Relaxed structures from a DFT study of these cases:
- Mo(CO)6 adsorbed on a full inhibitor layer of CF3COOH (bound by CF3COOH → C2OF3* + O* + ½ H2; 3.9 per nm²) on bare Mo(110)
- the reaction Mo(CO)6 → Mo(CO)5* + CO* at a full inhibitor layer of CF3COOH (bound by CF3COOH → C2OF3* + O* + ½ H2; 3.9 per nm²) on bare Mo(110)
- the reaction [O]* + Mo(CO)6 → [O]Mo(CO)5* + CO at a full inhibitor layer of CF3COOH (bound by CF3COOH → C2OF3* + O* + ½ H2; 3.9 per nm²) on bare Mo(110)
- Mo(CO)6 adsorbed on a full inhibitor layer of CF3COOH (bound by CF3COOH → C2OF3* + O* + ½ H2; 3.9 per nm²), less one molecule per cell, on bare Mo(110)
- the reaction [O]* + Mo(CO)6 → [O]Mo(CO)5* + CO at a full inhibitor layer of CF3COOH (bound by CF3COOH → C2OF3* + O* + ½ H2; 3.9 per nm²), less one molecule per cell, on bare Mo(110)

They can include metastable forms and reference structures, such as a clean host or a free molecule. Learned potentials proposed many of the starting structures, and made any amorphous part.

A slab (C16F15Mo89O16), relaxed in r2SCAN+rVV10 with the first 44 atoms held:
136
Lattice="12.9631 0 0 -6.1003 11.8623 0 0 0 27.5" pbc="T T F"
Mo 6.482 0 6
Mo 9.15 0.539 6
Mo 11.819 1.078 6
Mo 1.525 1.618 6
Mo 4.194 2.157 6
Mo 6.863 2.696 6
Mo 9.532 3.235 6
Mo -0.762 3.774 6
Mo 1.906 4.314 6
Mo 4.575 4.853 6
Mo 7.244 5.392 6
Mo -3.05 5.931 6
Mo -0.381 6.47 6
Mo 2.288 7.01 6
Mo 4.957 7.549 6
Mo 7.625 8.088 6
Mo -2.669 8.627 6
Mo 0 9.166 6
Mo 2.669 9.706 6
Mo 5.338 10.245 6
Mo -4.957 10.784 6
Mo -2.288 11.323 6
Mo 0 0 8.223
Mo 2.669 0.539 8.223
Mo 5.338 1.078 8.223
Mo 8.007 1.618 8.223
Mo 10.676 2.157 8.223
Mo 0.381 2.696 8.223
Mo 3.05 3.235 8.223
Mo 5.719 3.774 8.223
Mo 8.388 4.314 8.223
Mo -1.906 4.853 8.223
Mo 0.763 5.392 8.223
Mo 3.431 5.931 8.223
Mo 6.1 6.47 8.223
Mo 8.769 7.01 8.223
Mo -1.525 7.549 8.223
Mo 1.144 8.088 8.223
Mo 3.813 8.627 8.223
Mo 6.482 9.166 8.223
Mo -3.813 9.706 8.223
Mo -1.144 10.245 8.223
Mo 1.525 10.784 8.223
Mo 4.194 11.323 8.223
Mo 6.486 0.014 10.43
Mo 4.148 2.147 10.418
Mo 9.52 3.26 10.439
Mo 4.982 7.562 10.449
Mo -2.653 8.606 10.41
Mo 2.686 9.713 10.409
Mo -4.935 10.755 10.411
Mo 9.159 0.567 10.477
Mo 11.81 1.084 10.491
Mo 1.519 1.619 10.456
Mo 6.849 2.707 10.459
Mo -0.762 3.775 10.494
Mo 1.891 4.31 10.463
Mo 4.568 4.866 10.469
Mo 7.253 5.399 10.472
Mo -3.049 5.937 10.478
Mo -0.405 6.462 10.491
Mo 2.293 7.023 10.503
Mo 7.641 8.11 10.455
Mo 0.022 9.171 10.487
Mo 5.363 10.273 10.489
Mo -2.262 11.303 10.468
Mo 5.716 3.793 12.53
Mo 2.568 0.566 12.615
Mo 7.939 1.614 12.616
Mo 3.605 5.935 12.613
Mo 8.906 7.032 12.64
Mo 1.177 8.113 12.599
Mo -3.751 9.705 12.61
Mo -1.142 10.188 12.589
Mo 4.188 11.352 12.609
Mo 0.118 0.009 12.73
Mo 5.289 1.152 12.651
Mo 10.539 2.203 12.685
Mo 0.224 2.691 12.692
Mo 3.017 3.213 12.69
Mo 8.393 4.306 12.748
Mo -1.989 4.774 12.719
Mo 6.265 6.542 12.682
Mo -1.411 7.615 12.738
Mo 3.877 8.722 12.662
Mo 6.51 9.149 12.684
Mo 1.612 10.81 12.651
Mo 0.886 5.365 12.845
O 3.738 1.674 13.833
O 6.714 4.882 13.793
O 2.291 9.291 13.827
O -0.425 4.241 13.875
O 0.143 7.028 13.97
C 2.349 4.871 14.061
O -2.487 6.306 14.101
O 4.49 7.185 14.116
O -0.066 11.341 14.053
C 6.887 0.579 14.155
O 10.76 0.774 14.167
C 12.095 1.251 14.174
C 5.504 8.117 14.246
O 7.666 10.257 14.16
C -4.25 11.174 14.213
C 9.223 5.654 14.266
O 3.509 4.553 14.437
C 7.014 1.047 15.591
C -0.578 1.683 15.592
F 7.927 2.044 15.633
F -2.353 11.004 15.59
C -3.673 11.307 15.63
F 0.531 2.447 15.654
C 5.759 8.439 15.728
C 8.946 5.524 15.762
F 7.04 8.206 16.042
F 5.508 9.737 15.969
F 2.346 0.687 16.105
F 5.854 1.535 16.05
F 11.364 2.388 16.091
F 7.653 5.437 16.061
F 9.544 4.416 16.238
Mo 0.476 7.207 16.317
F 7.412 0.083 16.418
F 12.571 0.623 16.395
F 9.447 6.573 16.433
C 1.755 8.806 16.378
F 4.994 7.711 16.541
F -4.268 10.485 16.486
C 2.163 6.094 16.608
C -1.221 8.305 16.688
O 2.548 9.576 16.675
C -0.53 5.502 16.859
O 3.057 5.516 17.029
O -2.1 8.839 17.185
O -0.947 4.614 17.443
C 0.636 7.389 18.255
O 0.717 7.499 19.395

A slab (C15F15Mo89O15), relaxed in r2SCAN+rVV10 with the first 44 atoms held:
134
Lattice="12.9631 0 0 -6.1003 11.8623 0 0 0 27.5" pbc="T T F"
Mo 6.482 0 6
Mo 9.15 0.539 6
Mo 11.819 1.078 6
Mo 1.525 1.618 6
Mo 4.194 2.157 6
Mo 6.863 2.696 6
Mo 9.532 3.235 6
Mo -0.762 3.774 6
Mo 1.906 4.314 6
Mo 4.575 4.853 6
Mo 7.244 5.392 6
Mo -3.05 5.931 6
Mo -0.381 6.47 6
Mo 2.288 7.01 6
Mo 4.957 7.549 6
Mo 7.625 8.088 6
Mo -2.669 8.627 6
Mo 0 9.166 6
Mo 2.669 9.706 6
Mo 5.338 10.245 6
Mo -4.957 10.784 6
Mo -2.288 11.323 6
Mo 0 0 8.223
Mo 2.669 0.539 8.223
Mo 5.338 1.078 8.223
Mo 8.007 1.618 8.223
Mo 10.676 2.157 8.223
Mo 0.381 2.696 8.223
Mo 3.05 3.235 8.223
Mo 5.719 3.774 8.223
Mo 8.388 4.314 8.223
Mo -1.906 4.853 8.223
Mo 0.763 5.392 8.223
Mo 3.431 5.931 8.223
Mo 6.1 6.47 8.223
Mo 8.769 7.01 8.223
Mo -1.525 7.549 8.223
Mo 1.144 8.088 8.223
Mo 3.813 8.627 8.223
Mo 6.482 9.166 8.223
Mo -3.813 9.706 8.223
Mo -1.144 10.245 8.223
Mo 1.525 10.784 8.223
Mo 4.194 11.323 8.223
Mo 6.485 0.02 10.428
Mo 4.143 2.153 10.439
Mo 9.524 3.259 10.445
Mo 4.971 7.561 10.447
Mo -2.655 8.604 10.4
Mo 2.694 9.715 10.41
Mo -4.931 10.758 10.405
Mo 9.16 0.565 10.474
Mo 11.813 1.087 10.493
Mo 1.523 1.615 10.458
Mo 6.847 2.703 10.461
Mo -0.751 3.777 10.496
Mo 1.891 4.314 10.471
Mo 4.558 4.863 10.475
Mo 7.242 5.382 10.454
Mo 9.908 5.934 10.483
Mo -0.399 6.459 10.492
Mo 2.292 7.028 10.503
Mo 7.63 8.099 10.454
Mo 0.025 9.175 10.478
Mo 5.364 10.272 10.486
Mo -2.263 11.31 10.47
Mo 5.718 3.781 12.531
Mo 2.582 0.578 12.638
Mo 7.928 1.627 12.616
Mo 3.533 5.916 12.647
Mo 8.894 7.026 12.628
Mo 1.181 8.119 12.587
Mo -3.766 9.715 12.589
Mo -1.152 10.202 12.573
Mo 1.616 10.811 12.633
Mo 4.199 11.335 12.612
Mo 0.126 0.012 12.718
Mo 5.287 1.154 12.676
Mo 10.547 2.185 12.68
Mo 0.251 2.716 12.704
Mo 2.983 3.237 12.713
Mo 8.372 4.324 12.731
Mo -2.011 4.76 12.72
Mo 6.23 6.536 12.659
Mo -1.45 7.616 12.683
Mo 3.877 8.708 12.684
Mo 6.489 9.192 12.66
Mo 0.863 5.376 12.826
O 6.706 4.896 13.79
O 2.28 9.316 13.83
O 3.753 1.711 13.863
O -0.432 4.237 13.884
O 0.066 7.052 13.925
O -0.072 11.316 14.04
O -2.504 6.386 14.1
O 4.546 7.214 14.095
O 7.664 10.267 14.143
C 6.944 0.505 14.155
O 10.782 0.769 14.169
C 12.122 1.24 14.166
C 5.713 7.982 14.223
C -4.212 11.139 14.222
C 9.344 5.553 14.252
O 3.513 4.553 14.397
C 2.354 5.116 14.389
C 7.234 0.768 15.616
C -0.477 1.54 15.596
F -2.349 10.622 15.588
C -3.608 11.141 15.637
F 8.109 1.788 15.714
F 0.638 2.303 15.666
C 9.129 5.284 15.746
Mo 1.089 6.239 15.72
F 7.545 7.932 15.699
C 6.199 8.036 15.669
C 2.518 7.658 15.935
F 2.608 0.506 16.14
F 9.703 4.108 16.07
F 7.847 5.197 16.086
F 11.503 2.175 16.236
F 1.677 11.559 16.212
F 12.735 0.407 16.28
F 6.128 1.1 16.291
F 5.886 9.197 16.256
F 5.699 7.041 16.406
O 3.219 8.447 16.382
F 9.696 6.235 16.502
F -4.303 10.392 16.488
C -0.339 5.036 16.602
C 2.16 5.296 17.084
C 0.285 7.525 17.083
O -0.934 4.515 17.425
O 2.8 4.718 17.838
O -0.134 8.258 17.85
